Relaxed structures from a DFT study of Pt on Cu's site at the intrinsic stacking fault on (111) in Cu (Fm-3m)

They can include metastable forms and reference structures, such as a clean host or a free molecule. Learned potentials proposed many of the starting structures, and made any amorphous part.

A guest at one site (Cu131Pt), relaxed in r2SCAN:
132
Lattice="7.5852 -4.3793 0 0 8.7586 0 0 0 22.7193" pbc="T T T"
Cu 5.055 -2.919 2.054
Cu 7.584 -2.919 2.051
Cu 3.792 -0.729 2.052
Cu 6.32 -0.729 2.054
Cu 2.529 1.46 2.051
Cu 5.058 1.46 2.054
Cu 1.264 3.648 2.052
Cu 3.794 3.65 2.054
Cu 6.322 3.65 2.052
Cu 0 5.838 2.054
Cu 2.529 5.838 2.054
Cu 1.264 8.028 2.051
Cu 6.32 -3.648 4.11
Cu 5.054 -1.458 4.115
Cu 7.584 -1.46 4.11
Cu 1.264 0.73 4.106
Cu 3.793 0.731 4.11
Cu 6.321 0.73 4.119
Cu 2.53 2.92 4.11
Cu 5.06 2.921 4.115
Cu 1.264 5.106 4.115
Cu 3.793 5.109 4.119
Cu 0.001 7.298 4.11
Cu 2.528 7.298 4.11
Cu 6.315 -2.186 6.17
Cu 2.53 -0.001 6.163
Cu 5.053 0.004 6.179
Cu 7.584 -0.005 6.179
Cu 1.264 2.192 6.163
Cu 3.799 2.193 6.17
Cu 6.326 2.191 6.179
Cu 2.53 4.374 6.179
Cu 5.06 4.383 6.179
Cu 7.583 4.378 6.163
Cu 1.264 6.562 6.17
Cu 3.788 6.57 6.179
Cu 5.049 -2.914 8.241
Cu 7.563 -2.907 8.202
Cu 3.79 -0.729 8.242
Cu 6.312 -0.726 8.241
Cu 2.55 1.472 8.202
Cu 5.065 1.465 8.241
Cu 1.264 3.647 8.242
Cu 3.801 3.654 8.241
Cu 6.323 3.651 8.242
Cu 0.001 5.829 8.241
Cu 2.528 5.829 8.241
Cu 1.264 8.004 8.202
Cu 5.048 -1.455 10.319
Cu 7.559 -1.427 10.319
Pt 1.264 0.73 10.31
Cu 3.834 0.736 10.319
Cu 6.321 0.73 10.32
Cu 5.065 2.924 10.319
Cu 7.57 2.88 10.319
Cu 2.555 2.952 10.319
Cu 1.264 5.099 10.319
Cu 3.793 5.109 10.32
Cu 6.28 5.116 10.319
Cu 2.543 7.26 10.319
Cu 5.051 -2.916 12.403
Cu 7.569 -2.91 12.434
Cu 3.793 -0.73 12.401
Cu 6.315 -0.726 12.403
Cu 2.545 1.469 12.434
Cu 5.063 1.463 12.403
Cu 6.32 3.649 12.401
Cu 1.264 3.65 12.401
Cu 3.798 3.653 12.403
Cu 0 5.832 12.403
Cu 2.529 5.832 12.403
Cu 1.264 8.01 12.434
Cu 5.057 -1.46 14.47
Cu 7.584 -1.456 14.475
Cu 1.264 0.73 14.479
Cu 3.797 0.729 14.475
Cu 6.321 0.73 14.472
Cu 2.53 2.924 14.475
Cu 5.057 2.92 14.47
Cu 7.582 2.916 14.475
Cu 1.264 5.109 14.47
Cu 3.793 5.109 14.472
Cu 6.317 5.108 14.475
Cu 2.531 7.296 14.475
Cu 3.795 -2.19 16.532
Cu 6.321 -2.19 16.534
Cu 2.529 0 16.534
Cu 5.058 -0.002 16.532
Cu 1.264 2.191 16.534
Cu 3.792 2.19 16.534
Cu 6.319 2.189 16.532
Cu 0.001 4.381 16.532
Cu 2.528 4.381 16.532
Cu 5.055 4.378 16.532
Cu 7.584 4.379 16.534
Cu 1.264 6.569 16.534
Cu 1.264 -0.73 18.593
Cu 3.793 -0.73 18.592
Cu 6.322 -0.729 18.593
Cu 0 1.46 18.593
Cu 2.529 1.46 18.593
Cu 5.057 1.459 18.593
Cu 7.584 1.46 18.593
Cu 1.264 3.65 18.592
Cu 3.792 3.65 18.593
Cu 6.321 3.649 18.592
Cu 2.529 5.84 18.593
Cu 5.057 5.838 18.593
Cu 6.321 -3.65 20.653
Cu 2.528 -1.459 20.653
Cu 5.057 -1.46 20.651
Cu 1.264 0.73 20.652
Cu 3.792 0.73 20.653
Cu 6.321 0.73 20.653
Cu 0 2.919 20.653
Cu 2.528 2.919 20.653
Cu 5.057 2.919 20.651
Cu 1.264 5.109 20.651
Cu 3.793 5.109 20.653
Cu 0 7.299 20.653
Cu 3.793 -2.19 22.712
Cu 6.32 -2.189 22.713
Cu 0 0 22.712
Cu 2.528 0 22.712
Cu 5.057 0 22.712
Cu 1.264 2.19 22.712
Cu 3.793 2.19 22.713
Cu 6.321 2.19 22.712
Cu 0 4.38 22.712
Cu 2.528 4.38 22.712
Cu 5.057 4.379 22.712
Cu 1.264 6.568 22.713

A guest at one site (Cu131Pt), relaxed in r2SCAN:
132
Lattice="7.5852 -4.3793 0 0 8.7586 0 0 0 22.7193" pbc="T T T"
Cu 1.265 -0.731 2.047
Cu 3.792 -0.731 2.047
Cu 0 1.461 2.047
Cu 2.528 1.46 2.044
Cu 5.057 1.461 2.047
Cu 1.263 3.649 2.047
Cu 3.794 3.649 2.047
Cu 5.057 -2.92 2.054
Cu 6.318 -0.728 2.05
Cu 6.324 3.651 2.05
Cu 0 5.839 2.054
Cu 2.528 5.836 2.05
Cu 6.324 -3.646 4.114
Cu 5.052 -1.459 4.114
Cu 7.579 -1.456 4.106
Cu 1.263 0.729 4.101
Cu 3.794 0.729 4.101
Cu 6.318 0.734 4.114
Cu 2.528 2.921 4.101
Cu 5.063 2.923 4.106
Cu 1.263 5.105 4.114
Cu 3.794 5.105 4.114
Cu 0.005 7.3 4.114
Cu 2.528 7.292 4.106
Cu 2.528 -0.026 6.141
Cu 1.242 2.203 6.141
Cu 3.815 2.203 6.141
Cu 6.313 -2.186 6.177
Cu 5.058 0 6.177
Cu 7.578 0.005 6.177
Cu 6.329 2.194 6.177
Cu 2.528 4.38 6.177
Cu 5.064 4.384 6.177
Cu 7.584 4.379 6.177
Cu 1.264 6.56 6.177
Cu 3.793 6.56 6.177
Pt 2.528 1.46 8.244
Cu 5.057 -2.92 8.252
Cu 7.545 -2.919 8.251
Cu 3.812 -0.765 8.251
Cu 6.32 -0.729 8.252
Cu 5.097 1.461 8.251
Cu 1.243 3.684 8.251
Cu 3.814 3.684 8.251
Cu 6.322 3.65 8.252
Cu 0 5.839 8.252
Cu 2.528 5.837 8.252
Cu 1.245 7.993 8.251
Cu 5.061 -1.464 10.33
Cu 7.581 -1.458 10.329
Cu 6.327 0.728 10.33
Cu 5.061 2.922 10.329
Cu 7.58 2.915 10.33
Cu 1.263 5.115 10.33
Cu 3.794 5.115 10.33
Cu 6.315 5.107 10.33
Cu 2.528 7.294 10.329
Cu 1.246 0.72 10.359
Cu 3.81 0.72 10.359
Cu 2.528 2.94 10.359
Cu 5.057 -2.92 12.405
Cu 7.581 -2.918 12.407
Cu 3.794 -0.734 12.407
Cu 6.32 -0.73 12.403
Cu 2.528 1.46 12.41
Cu 5.061 1.461 12.407
Cu 6.322 3.65 12.403
Cu 1.261 3.652 12.407
Cu 3.795 3.652 12.407
Cu 0 5.839 12.405
Cu 2.528 5.838 12.403
Cu 1.263 8.025 12.407
Cu 2.528 -1.46 14.47
Cu 5.059 -1.46 14.47
Cu 1.264 0.73 14.47
Cu 3.793 0.73 14.47
Cu 6.322 0.729 14.47
Cu 0 2.92 14.47
Cu 2.528 2.92 14.47
Cu 5.057 2.92 14.47
Cu 7.583 2.919 14.47
Cu 1.265 5.111 14.47
Cu 3.792 5.111 14.47
Cu 6.319 5.108 14.47
Cu 3.793 -2.189 16.529
Cu 6.321 -2.191 16.529
Cu 0 0 16.528
Cu 2.528 0 16.529
Cu 5.057 0 16.528
Cu 1.264 2.19 16.529
Cu 3.793 2.19 16.529
Cu 6.321 2.189 16.529
Cu 0.001 4.38 16.529
Cu 2.528 4.379 16.528
Cu 5.056 4.38 16.529
Cu 1.264 6.57 16.529
Cu 5.057 -2.92 18.59
Cu 1.264 -0.729 18.589
Cu 3.792 -0.729 18.589
Cu 6.321 -0.73 18.587
Cu 0 1.46 18.589
Cu 2.528 1.46 18.588
Cu 5.056 1.46 18.589
Cu 1.264 3.649 18.589
Cu 3.792 3.649 18.589
Cu 6.321 3.65 18.587
Cu 0 5.839 18.59
Cu 2.528 5.839 18.587
Cu 6.321 -3.65 20.648
Cu 5.057 -1.459 20.648
Cu 7.584 -1.459 20.648
Cu 1.264 0.73 20.648
Cu 3.792 0.73 20.648
Cu 6.321 0.73 20.648
Cu 2.528 2.919 20.648
Cu 5.058 2.92 20.648
Cu 1.265 5.109 20.648
Cu 3.792 5.109 20.648
Cu 0 7.299 20.648
Cu 2.528 7.298 20.648
Cu 6.32 -2.189 22.709
Cu 0.001 0 22.707
Cu 2.528 -0.001 22.706
Cu 5.056 0 22.707
Cu 7.584 0.001 22.709
Cu 1.264 2.19 22.706
Cu 3.793 2.19 22.706
Cu 6.322 2.19 22.709
Cu 2.528 4.378 22.707
Cu 5.058 4.38 22.709
Cu 1.264 6.568 22.709
Cu 3.793 6.568 22.709

A guest at one site (Cu131Pt), relaxed in r2SCAN:
132
Lattice="7.5852 -4.3793 0 0 8.7586 0 0 0 22.7193" pbc="T T T"
Cu 5.051 -2.916 2.043
Cu 1.266 -0.731 2.038
Cu 3.789 -0.726 2.05
Cu 6.32 -0.734 2.05
Cu 0 1.461 2.038
Cu 2.534 1.463 2.043
Cu 5.061 1.461 2.05
Cu 1.266 3.645 2.05
Cu 6.32 3.649 2.038
Cu 3.796 3.653 2.05
Cu 0 5.832 2.043
Cu 2.524 5.84 2.05
Cu 6.299 -3.637 4.079
Cu 2.529 -1.46 4.113
Cu 5.05 -1.455 4.113
Cu 1.286 0.742 4.079
Cu 3.8 0.734 4.113
Cu 6.32 0.721 4.113
Cu 0 2.921 4.113
Cu 2.535 2.924 4.113
Cu 5.056 2.919 4.113
Cu 1.265 5.101 4.113
Cu 3.785 5.113 4.113
Cu 0 7.274 4.079
Cu 3.792 -2.19 6.187
Cu 6.301 -2.154 6.187
Pt 0 0 6.186
Cu 2.569 0 6.187
Cu 5.057 0 6.187
Cu 1.285 2.225 6.187
Cu 3.793 2.19 6.187
Cu 6.301 2.154 6.187
Cu 0 4.379 6.187
Cu 2.528 4.379 6.187
Cu 5.016 4.379 6.187
Cu 1.284 6.534 6.187
Cu 5.055 -2.919 8.261
Cu 1.286 -0.742 8.293
Cu 3.8 -0.733 8.261
Cu 6.32 -0.722 8.261
Cu 0 1.484 8.293
Cu 2.53 1.461 8.261
Cu 5.05 1.455 8.261
Cu 3.785 3.646 8.261
Cu 6.3 3.637 8.293
Cu 1.265 3.657 8.261
Cu 0 5.837 8.261
Cu 2.535 5.834 8.261
Cu 6.319 -3.648 10.338
Cu 2.533 -1.462 10.333
Cu 5.06 -1.461 10.329
Cu 1.266 0.731 10.338
Cu 3.79 0.727 10.329
Cu 6.32 0.733 10.329
Cu 0 2.925 10.333
Cu 2.525 2.919 10.329
Cu 5.052 2.917 10.333
Cu 1.265 5.113 10.329
Cu 3.795 5.107 10.329
Cu 0 7.297 10.338
Cu 5.055 -2.919 12.403
Cu 1.264 -0.73 12.403
Cu 3.794 -0.731 12.401
Cu 6.321 -0.728 12.401
Cu 0 1.46 12.403
Cu 2.53 1.461 12.403
Cu 5.055 1.459 12.401
Cu 3.791 3.648 12.401
Cu 6.321 3.649 12.403
Cu 1.264 3.651 12.401
Cu 0 5.838 12.403
Cu 2.53 5.838 12.401
Cu 6.32 -3.649 14.466
Cu 2.529 -1.46 14.464
Cu 5.058 -1.459 14.466
Cu 1.265 0.73 14.466
Cu 3.793 0.729 14.466
Cu 6.32 0.731 14.466
Cu 0 2.92 14.464
Cu 2.527 2.92 14.466
Cu 5.056 2.919 14.464
Cu 1.265 5.11 14.466
Cu 3.793 5.108 14.466
Cu 0 7.298 14.466
Cu 3.793 -2.19 16.523
Cu 6.321 -2.19 16.525
Cu 0 0 16.524
Cu 2.528 0 16.525
Cu 5.057 0 16.526
Cu 1.264 2.189 16.525
Cu 3.793 2.19 16.523
Cu 6.321 2.19 16.525
Cu 0 4.379 16.523
Cu 2.528 4.379 16.526
Cu 5.057 4.379 16.525
Cu 1.264 6.569 16.525
Cu 5.056 -2.919 18.585
Cu 1.264 -0.73 18.584
Cu 3.793 -0.73 18.584
Cu 6.321 -0.73 18.584
Cu 0 1.46 18.584
Cu 2.529 1.46 18.585
Cu 5.056 1.46 18.584
Cu 1.264 3.65 18.584
Cu 3.793 3.649 18.584
Cu 6.321 3.649 18.584
Cu 0 5.838 18.585
Cu 2.529 5.839 18.584
Cu 6.32 -3.649 20.642
Cu 2.528 -1.459 20.644
Cu 5.056 -1.459 20.645
Cu 1.265 0.73 20.642
Cu 3.794 0.73 20.645
Cu 6.321 0.729 20.645
Cu 0 2.919 20.644
Cu 2.529 2.92 20.645
Cu 5.057 2.92 20.644
Cu 1.265 5.108 20.645
Cu 3.792 5.109 20.645
Cu 0 7.298 20.642
Cu 3.79 -2.188 22.706
Cu 6.32 -2.19 22.702
Cu 0 0 22.699
Cu 2.529 0.001 22.702
Cu 5.057 0 22.709
Cu 1.265 2.189 22.702
Cu 3.795 2.191 22.706
Cu 6.322 2.189 22.702
Cu 0 4.376 22.706
Cu 2.528 4.379 22.709
Cu 5.056 4.38 22.702
Cu 1.263 6.568 22.702

A guest at one site (Cu131Pt), relaxed in r2SCAN:
132
Lattice="7.5852 -4.3793 0 0 8.7586 0 0 0 22.7193" pbc="T T T"
Cu 5.057 -2.92 2.059
Cu 7.544 -2.92 2.059
Cu 3.813 -0.765 2.059
Cu 6.321 -0.73 2.059
Pt 2.528 1.46 2.059
Cu 5.098 1.46 2.059
Cu 6.321 3.649 2.059
Cu 1.244 3.685 2.059
Cu 3.813 3.685 2.059
Cu 0 5.839 2.059
Cu 2.528 5.839 2.059
Cu 1.244 7.993 2.059
Cu 5.064 -1.464 4.134
Cu 7.584 -1.459 4.133
Cu 6.328 0.726 4.134
Cu 5.058 2.92 4.133
Cu 7.578 2.915 4.134
Cu 1.264 5.117 4.134
Cu 3.793 5.117 4.134
Cu 6.314 5.106 4.134
Cu 2.528 7.298 4.133
Cu 1.242 0.717 4.166
Cu 3.814 0.717 4.166
Cu 2.528 2.945 4.166
Cu 3.794 -2.185 6.196
Cu 6.324 -2.193 6.196
Cu 2.528 -0.002 6.208
Cu 5.062 -0.003 6.203
Cu 1.263 2.19 6.208
Cu 3.794 2.19 6.208
Cu 6.318 2.186 6.196
Cu 0.004 4.378 6.196
Cu 2.528 4.386 6.203
Cu 5.052 4.378 6.196
Cu 7.58 4.376 6.203
Cu 1.263 6.573 6.196
Cu 5.057 -2.92 8.255
Cu 1.263 -0.73 8.262
Cu 3.794 -0.73 8.262
Cu 6.323 -0.731 8.259
Cu 0 1.459 8.262
Cu 2.528 1.46 8.265
Cu 5.057 1.459 8.262
Cu 6.319 3.648 8.259
Cu 1.265 3.65 8.262
Cu 3.792 3.65 8.262
Cu 0 5.839 8.255
Cu 2.528 5.842 8.259
Cu 6.32 -3.65 10.323
Cu 2.528 -1.459 10.324
Cu 5.057 -1.461 10.323
Cu 1.264 0.73 10.326
Cu 3.793 0.73 10.326
Cu 6.322 0.73 10.323
Cu 0 2.919 10.324
Cu 2.528 2.92 10.326
Cu 5.056 2.919 10.324
Cu 1.264 5.11 10.323
Cu 3.793 5.11 10.323
Cu -0.001 7.298 10.323
Cu 5.057 -2.92 12.394
Cu 1.264 -0.73 12.394
Cu 3.792 -0.73 12.394
Cu 6.32 -0.73 12.392
Cu 0 1.46 12.394
Cu 2.528 1.46 12.395
Cu 5.057 1.46 12.394
Cu 1.264 3.649 12.394
Cu 3.793 3.649 12.394
Cu 6.322 3.65 12.392
Cu 0 5.839 12.394
Cu 2.528 5.838 12.392
Cu 6.321 -3.65 14.457
Cu 5.057 -1.46 14.457
Cu 7.584 -1.459 14.457
Cu 1.264 0.73 14.457
Cu 3.793 0.73 14.457
Cu 6.321 0.729 14.457
Cu 2.528 2.92 14.457
Cu 5.058 2.92 14.457
Cu 1.265 5.109 14.457
Cu 3.792 5.109 14.457
Cu 0 7.299 14.457
Cu 2.528 7.298 14.457
Cu 3.793 -2.191 16.518
Cu 6.32 -2.189 16.518
Cu 0.001 0 16.516
Cu 2.528 -0.001 16.515
Cu 5.056 0 16.516
Cu 1.264 2.19 16.515
Cu 3.793 2.19 16.515
Cu 6.322 2.19 16.518
Cu -0.001 4.38 16.518
Cu 2.528 4.379 16.516
Cu 5.057 4.38 16.518
Cu 1.264 6.568 16.518
Cu 5.057 -2.92 18.582
Cu 1.265 -0.731 18.575
Cu 3.792 -0.731 18.575
Cu 6.319 -0.729 18.578
Cu 0 1.461 18.575
Cu 2.528 1.46 18.572
Cu 5.057 1.461 18.575
Cu 1.263 3.649 18.575
Cu 3.794 3.649 18.575
Cu 6.323 3.651 18.578
Cu 0 5.839 18.582
Cu 2.528 5.836 18.578
Cu 6.324 -3.646 20.641
Cu 5.052 -1.459 20.641
Cu 7.58 -1.457 20.635
Cu 1.263 0.729 20.63
Cu 3.794 0.729 20.63
Cu 6.318 0.733 20.641
Cu 2.528 2.921 20.63
Cu 5.062 2.923 20.635
Cu 1.263 5.105 20.641
Cu 3.794 5.105 20.641
Cu 0.004 7.3 20.641
Cu 2.528 7.292 20.635
Cu 6.314 -2.186 22.704
Cu 2.528 -0.025 22.671
Cu 5.058 -0.001 22.704
Cu 7.578 0.005 22.704
Cu 1.242 2.202 22.671
Cu 3.814 2.202 22.671
Cu 6.328 2.193 22.704
Cu 2.528 4.381 22.704
Cu 5.064 4.384 22.704
Cu 7.584 4.379 22.704
Cu 1.264 6.561 22.704
Cu 3.793 6.561 22.704

A guest at one site (Cu131Pt), relaxed in r2SCAN:
132
Lattice="7.5852 -4.3793 0 0 8.7586 0 0 0 22.7193" pbc="T T T"
Cu 5.056 -2.919 2.07
Cu 1.286 -0.742 2.103
Cu 3.8 -0.734 2.07
Cu 6.32 -0.722 2.07
Cu 0 1.485 2.103
Cu 2.529 1.46 2.07
Cu 5.05 1.455 2.07
Cu 3.785 3.646 2.07
Cu 6.299 3.637 2.103
Cu 1.265 3.658 2.07
Cu 0 5.838 2.07
Cu 2.535 5.834 2.07
Cu 6.319 -3.649 4.144
Cu 2.534 -1.463 4.139
Cu 5.061 -1.461 4.133
Cu 1.266 0.731 4.144
Cu 3.79 0.727 4.133
Cu 6.32 0.734 4.133
Cu 0 2.926 4.139
Cu 2.524 2.919 4.133
Cu 5.051 2.916 4.139
Cu 1.266 5.114 4.133
Cu 3.796 5.106 4.133
Cu 0 7.297 4.144
Cu 3.795 -2.191 6.196
Cu 6.322 -2.189 6.199
Cu 0 0 6.202
Cu 2.529 -0.001 6.199
Cu 5.057 0 6.192
Cu 1.263 2.19 6.199
Cu 3.79 2.188 6.196
Cu 6.32 2.19 6.199
Cu 0 4.382 6.196
Cu 2.528 4.379 6.192
Cu 5.056 4.378 6.199
Cu 1.265 6.569 6.199
Cu 5.057 -2.92 8.257
Cu 1.265 -0.73 8.258
Cu 3.794 -0.73 8.255
Cu 6.321 -0.729 8.255
Cu 0 1.46 8.258
Cu 2.528 1.459 8.257
Cu 5.056 1.459 8.255
Cu 3.791 3.649 8.255
Cu 6.32 3.649 8.258
Cu 1.265 3.65 8.255
Cu 0 5.84 8.257
Cu 2.529 5.838 8.255
Cu 6.321 -3.649 10.321
Cu 2.529 -1.46 10.319
Cu 5.057 -1.46 10.32
Cu 1.264 0.73 10.321
Cu 3.792 0.73 10.32
Cu 6.321 0.73 10.32
Cu 0 2.92 10.319
Cu 2.529 2.919 10.32
Cu 5.056 2.919 10.319
Cu 1.264 5.109 10.32
Cu 3.793 5.109 10.32
Cu 0 7.299 10.321
Cu 5.056 -2.919 12.39
Cu 1.264 -0.73 12.389
Cu 3.792 -0.73 12.389
Cu 6.321 -0.73 12.389
Cu 0 1.46 12.389
Cu 2.529 1.46 12.39
Cu 5.057 1.46 12.389
Cu 1.264 3.649 12.389
Cu 3.793 3.649 12.389
Cu 6.321 3.649 12.389
Cu 0 5.838 12.39
Cu 2.529 5.839 12.389
Cu 6.32 -3.649 14.451
Cu 2.528 -1.459 14.453
Cu 5.056 -1.459 14.454
Cu 1.265 0.73 14.451
Cu 3.794 0.73 14.454
Cu 6.321 0.729 14.454
Cu 0 2.919 14.453
Cu 2.529 2.92 14.454
Cu 5.057 2.92 14.453
Cu 1.265 5.108 14.454
Cu 3.791 5.109 14.454
Cu 0 7.298 14.451
Cu 3.79 -2.188 16.514
Cu 6.32 -2.19 16.51
Cu 0 0 16.508
Cu 2.529 0.001 16.51
Cu 5.057 0 16.517
Cu 1.265 2.189 16.51
Cu 3.795 2.191 16.514
Cu 6.322 2.189 16.51
Cu 0 4.377 16.514
Cu 2.528 4.379 16.517
Cu 5.056 4.38 16.51
Cu 1.263 6.568 16.51
Cu 5.051 -2.916 18.57
Cu 1.266 -0.731 18.566
Cu 3.79 -0.727 18.577
Cu 6.32 -0.734 18.577
Cu 0 1.461 18.566
Cu 2.534 1.463 18.57
Cu 5.061 1.461 18.577
Cu 1.266 3.645 18.577
Cu 6.319 3.649 18.566
Cu 3.796 3.653 18.577
Cu 0 5.833 18.57
Cu 2.524 5.84 18.577
Cu 6.299 -3.637 20.607
Cu 2.529 -1.46 20.64
Cu 5.05 -1.455 20.64
Cu 1.286 0.742 20.607
Cu 3.8 0.734 20.64
Cu 6.32 0.722 20.64
Cu 0 2.921 20.64
Cu 2.535 2.924 20.64
Cu 5.056 2.919 20.64
Cu 1.265 5.101 20.64
Cu 3.785 5.113 20.64
Cu 0 7.274 20.607
Cu 3.793 -2.19 22.714
Cu 6.301 -2.154 22.714
Pt 0 0 22.714
Cu 2.569 0 22.714
Cu 5.057 0 22.714
Cu 1.285 2.225 22.714
Cu 3.793 2.19 22.714
Cu 6.301 2.154 22.714
Cu 0 4.379 22.714
Cu 2.528 4.379 22.714
Cu 5.016 4.379 22.714
Cu 1.285 6.534 22.714
